Relaxed structures: Zr8C4O

Biaxial strain was applied to Zr8C4O in the (001) plane. Positive strain is tensile. Indices refer to the conventional cell of the ordered crystal (P-4m2). The atoms and the rest of the lattice relaxed, so that the only stress is the imposed one.

Zr8C4O (P-4m2), relaxed in PBEsol (Quantum ESPRESSO):
{"group": "P-4m2", "cell": {"a": 4.598, "c": 9.452}, "sites": [["C", "1a", 0, 0, 0], ["C", "1c", 0.5, 0.5, 0.5], ["C", "2g", 0, 0.5, 0.2459], ["O", "1b", 0.5, 0.5, 0], ["Zr", "2e", 0, 0, 0.2423], ["Zr", "2f", 0.5, 0.5, 0.2583], ["Zr", "2g", 0, 0.5, 0.0127], ["Zr", "2g", 0, 0.5, 0.4877]]}

Zr8C4O (P-4m2), +0.5% biaxial strain in the (001) plane, relaxed in r2SCAN (VASP):
{"group": "P-4m2", "cell": {"a": 4.659, "c": 9.553}, "sites": [["C", "1a", 0, 0, 0], ["C", "1c", 0.5, 0.5, 0.5], ["C", "2g", 0, 0.5, 0.2443], ["O", "1b", 0.5, 0.5, 0], ["Zr", "2e", 0, 0, 0.2426], ["Zr", "2f", 0.5, 0.5, 0.2606], ["Zr", "2g", 0, 0.5, 0.0139], ["Zr", "2g", 0, 0.5, 0.4873]]}

Zr8C4O (P-4m2), +0.5% biaxial strain in the (001) plane, relaxed in PBEsol (Quantum ESPRESSO):
{"group": "P-4m2", "cell": {"a": 4.621, "c": 9.424}, "sites": [["C", "1a", 0, 0, 0], ["C", "1c", 0.5, 0.5, 0.5], ["C", "2g", 0, 0.5, 0.246], ["O", "1b", 0.5, 0.5, 0], ["Zr", "2e", 0, 0, 0.2423], ["Zr", "2f", 0.5, 0.5, 0.2581], ["Zr", "2g", 0, 0.5, 0.0125], ["Zr", "2g", 0, 0.5, 0.4879]]}

Zr8C4O (P-4m2), +1% biaxial strain in the (001) plane, relaxed in r2SCAN (VASP):
{"group": "P-4m2", "cell": {"a": 4.683, "c": 9.521}, "sites": [["C", "1a", 0, 0, 0], ["C", "1c", 0.5, 0.5, 0.5], ["C", "2g", 0, 0.5, 0.2445], ["O", "1b", 0.5, 0.5, 0], ["Zr", "2e", 0, 0, 0.2426], ["Zr", "2f", 0.5, 0.5, 0.2602], ["Zr", "2g", 0, 0.5, 0.0138], ["Zr", "2g", 0, 0.5, 0.4875]]}

Zr8C4O (P-4m2), +1% biaxial strain in the (001) plane, relaxed in PBEsol (Quantum ESPRESSO):
{"group": "P-4m2", "cell": {"a": 4.644, "c": 9.397}, "sites": [["C", "1a", 0, 0, 0], ["C", "1c", 0.5, 0.5, 0.5], ["C", "2g", 0, 0.5, 0.2461], ["O", "1b", 0.5, 0.5, 0], ["Zr", "2e", 0, 0, 0.2424], ["Zr", "2f", 0.5, 0.5, 0.2578], ["Zr", "2g", 0, 0.5, 0.0124], ["Zr", "2g", 0, 0.5, 0.4881]]}

Zr8C4O (P-4m2), +1.5% biaxial strain in the (001) plane, relaxed in r2SCAN (VASP):
{"group": "P-4m2", "cell": {"a": 4.706, "c": 9.491}, "sites": [["C", "1a", 0, 0, 0], ["C", "1c", 0.5, 0.5, 0.5], ["C", "2g", 0, 0.5, 0.2446], ["O", "1b", 0.5, 0.5, 0], ["Zr", "2e", 0, 0, 0.2426], ["Zr", "2f", 0.5, 0.5, 0.2598], ["Zr", "2g", 0, 0.5, 0.0137], ["Zr", "2g", 0, 0.5, 0.4877]]}

Zr8C4O (P-4m2), +1.5% biaxial strain in the (001) plane, relaxed in PBEsol (Quantum ESPRESSO):
{"group": "P-4m2", "cell": {"a": 4.667, "c": 9.37}, "sites": [["C", "1a", 0, 0, 0], ["C", "1c", 0.5, 0.5, 0.5], ["C", "2g", 0, 0.5, 0.2462], ["O", "1b", 0.5, 0.5, 0], ["Zr", "2e", 0, 0, 0.2425], ["Zr", "2f", 0.5, 0.5, 0.2575], ["Zr", "2g", 0, 0.5, 0.0123], ["Zr", "2g", 0, 0.5, 0.4883]]}

Zr8C4O (P-4m2), +1.5% biaxial strain in the (001) plane, other dimensions held, relaxed in r2SCAN (VASP):
{"group": "P-4m2", "cell": {"a": 4.706, "c": 9.585}, "sites": [["C", "1a", 0, 0, 0], ["C", "1c", 0.5, 0.5, 0.5], ["C", "2g", 0, 0.5, 0.2443], ["O", "1b", 0.5, 0.5, 0], ["Zr", "2e", 0, 0, 0.2419], ["Zr", "2f", 0.5, 0.5, 0.2609], ["Zr", "2g", 0, 0.5, 0.0145], ["Zr", "2g", 0, 0.5, 0.4868]]}

Zr8C4O (P-4m2), +1.5% biaxial strain in the (001) plane, other dimensions held, relaxed in PBEsol (Quantum ESPRESSO):
{"group": "P-4m2", "cell": {"a": 4.667, "c": 9.451}, "sites": [["C", "1a", 0, 0, 0], ["C", "1c", 0.5, 0.5, 0.5], ["C", "2g", 0, 0.5, 0.246], ["O", "1b", 0.5, 0.5, 0], ["Zr", "2e", 0, 0, 0.2416], ["Zr", "2f", 0.5, 0.5, 0.2583], ["Zr", "2g", 0, 0.5, 0.0131], ["Zr", "2g", 0, 0.5, 0.4873]]}
